Relaxed structures from a DFT study of these cases:
- solid W(C5H4tBu)2H2; molecular crystal, 2 formula units per primitive cell, hypothetical packing copied from the Mo analogue
- gaseous W(C5H4tBu)2H2; 2 formula units per primitive cell, hypothetical packing copied from the Mo analogue

They can include metastable forms, forms that only their symmetry keeps from distorting, and reference structures, such as a clean host or a free molecule. Many lattices were held, and may come from another functional.

The crystal (WC18H28), relaxed in rev-vdW-DF2 with the lattice free:
{"group": "P-1", "cell": {"a": 7.981, "b": 10.155, "c": 11.138, "alpha": 78.91, "beta": 72.41, "gamma": 67.11}, "sites": [["C", "2i", 0.0251, 0.8557, 0.1784], ["C", "2i", 0.0742, 0.3377, 0.6797], ["C", "2i", 0.0766, 0.6916, 0.2066], ["C", "2i", 0.0793, 0.6283, 0.0912], ["C", "2i", 0.1655, 0.1262, 0.3569], ["C", "2i", 0.263, 0.7725, 0.7598], ["C", "2i", 0.2679, 0.6325, 0.2357], ["C", "2i", 0.2929, 0.163, 0.1225], ["C", "2i", 0.3009, 0.6275, 0.3557], ["C", "2i", 0.3363, 0.7954, 0.6252], ["C", "2i", 0.3452, 0.0991, 0.2486], ["C", "2i", 0.3785, 0.7996, 0.8233], ["C", "2i", 0.4095, 0.4429, 0.7868], ["C", "2i", 0.4483, 0.5876, 0.1462], ["C", "2i", 0.449, 0.9358, 0.2425], ["C", "2i", 0.4801, 0.1576, 0.2717], ["C", "2i", 0.4933, 0.8388, 0.6083], ["C", "2i", 0.4987, 0.5805, 0.3443], ["H", "2i", 0.0152, 0.9052, 0.2613], ["H", "2i", 0.0406, 0.4538, 0.654], ["H", "2i", 0.0578, 0.319, 0.9324], ["H", "2i", 0.0732, 0.0784, 0.3396], ["H", "2i", 0.0879, 0.2884, 0.5957], ["H", "2i", 0.0887, 0.2423, 0.364], ["H", "2i", 0.1069, 0.5122, 0.1108], ["H", "2i", 0.1125, 0.0952, 0.8447], ["H", "2i", 0.1303, 0.8833, 0.0979], ["H", "2i", 0.1384, 0.745, 0.8056], ["H", "2i", 0.1883, 0.6439, 0.0075], ["H", "2i", 0.1922, 0.6521, 0.4436], ["H", "2i", 0.197, 0.0771, 0.4486], ["H", "2i", 0.2024, 0.1128, 0.1061], ["H", "2i", 0.2118, 0.2925, 0.7024], ["H", "2i", 0.2171, 0.2797, 0.123], ["H", "2i", 0.2572, 0.3956, 0.2574], ["H", "2i", 0.2592, 0.4733, 0.8294], ["H", "2i", 0.2782, 0.79, 0.5504], ["H", "2i", 0.3007, 0.3962, 0.4374], ["H", "2i", 0.355, 0.799, 0.9247], ["H", "2i", 0.3601, 0.8856, 0.2243], ["H", "2i", 0.4182, 0.1437, 0.042], ["H", "2i", 0.4188, 0.1379, 0.4827], ["H", "2i", 0.4201, 0.0878, 0.8337], ["H", "2i", 0.4367, 0.4255, 0.5805], ["H", "2i", 0.4734, 0.5879, 0.0446], ["H", "2i", 0.4858, 0.8847, 0.3323], ["W", "2i", 0.4522, 0.3942, 0.2917]]}

A free molecule (18 C, 28 H and 1 W atoms), relaxed in rev-vdW-DF2:
47
pbc="F F F"
H -0.203 -0.618 -3.725
H 0.079 -2.344 -3.413
H 0.734 -1.112 -2.291
H -0.462 -2.359 -0.348
H -1.023 -3.536 -1.569
H -2.198 -2.744 -0.497
H -3.536 -1.872 -2.471
H -2.419 -2.767 -3.539
H -2.716 -1.027 -3.809
H 1.103 -1.509 3.019
H 1.046 -1.794 1.258
H 2.51 -2.214 2.194
H 3.577 1.329 2.894
H 2.502 0.389 3.962
H 3.932 -0.389 3.228
H 2.601 -0.413 -0.303
H 3.978 -0.885 0.74
H 3.667 0.831 0.398
H -2.254 3.203 -1.421
H -3.342 1.898 0.726
H 0.004 4.048 0.985
H -1.709 2.509 2.467
H -1.039 1.35 -2.948
H -2.806 -0.753 0.451
H 2.191 2.559 0.493
H -0.513 0.106 2.893
H 0.319 -0.215 -0.224
H 0.552 1.739 -1.13
C -0.122 -1.375 -2.93
C -1.265 -2.589 -1.062
C -2.594 -1.802 -3.036
C 1.694 -1.481 2.09
C 3.123 0.338 3.054
C 3.181 -0.138 0.59
C -1.411 -1.467 -2.099
C 2.278 -0.086 1.831
C -2.177 2.144 -1.194
C -2.752 1.449 -0.067
C 0.149 3.015 1.285
C -0.747 2.199 2.069
C -1.574 1.146 -2.025
C -2.467 0.04 -0.21
C 1.329 2.233 1.067
C -0.114 0.92 2.296
C -1.75 -0.14 -1.442
C 1.185 0.958 1.685
W -0.542 1.226 0.078

A free molecule (18 C, 28 H and 1 W atoms), relaxed in rev-vdW-DF2:
47
pbc="F F F"
H -0.565 -3.604 1.363
H -0.821 -2.069 0.473
H -1.075 -2.139 2.233
H 1.561 -2.271 -0.499
H 1.709 -3.809 0.39
H 2.937 -2.544 0.605
H 2.584 -2.523 3.124
H 1.436 -3.875 2.907
H 0.937 -2.409 3.795
H -2.044 -1.215 -2.013
H -2.477 -0.521 -0.425
H -3.648 -0.491 -1.775
H -1.867 2.088 -3.84
H -1.643 0.328 -4.008
H -3.281 0.999 -3.77
H -2.76 2.036 -0.177
H -3.96 1.935 -1.503
H -2.607 3.08 -1.616
H 0.672 2.373 3.152
H 3.022 2.251 1.822
H 2.292 2.903 -1.4
H 2.661 0.199 -1.6
H -0.541 0.001 2.972
H 3.235 -0.258 0.783
H -0.357 3.357 -1.459
H 0.208 -0.959 -1.841
H -0.99 0.692 0.656
H -0.02 2.592 0.834
C -0.445 -2.509 1.409
C 1.86 -2.72 0.46
C 1.527 -2.777 2.941
C -2.583 -0.395 -1.513
C -2.221 1.107 -3.487
C -2.892 2.075 -1.269
C 1.032 -2.149 1.62
C -2.062 0.98 -1.954
C 1.065 1.503 2.635
C 2.285 1.457 1.891
C 1.519 2.142 -1.456
C 1.707 0.716 -1.561
C 0.423 0.243 2.534
C 2.39 0.122 1.348
C 0.111 2.379 -1.53
C 0.406 0.095 -1.671
C 1.216 -0.645 1.727
C -0.58 1.142 -1.665
W 0.643 1.09 0.36
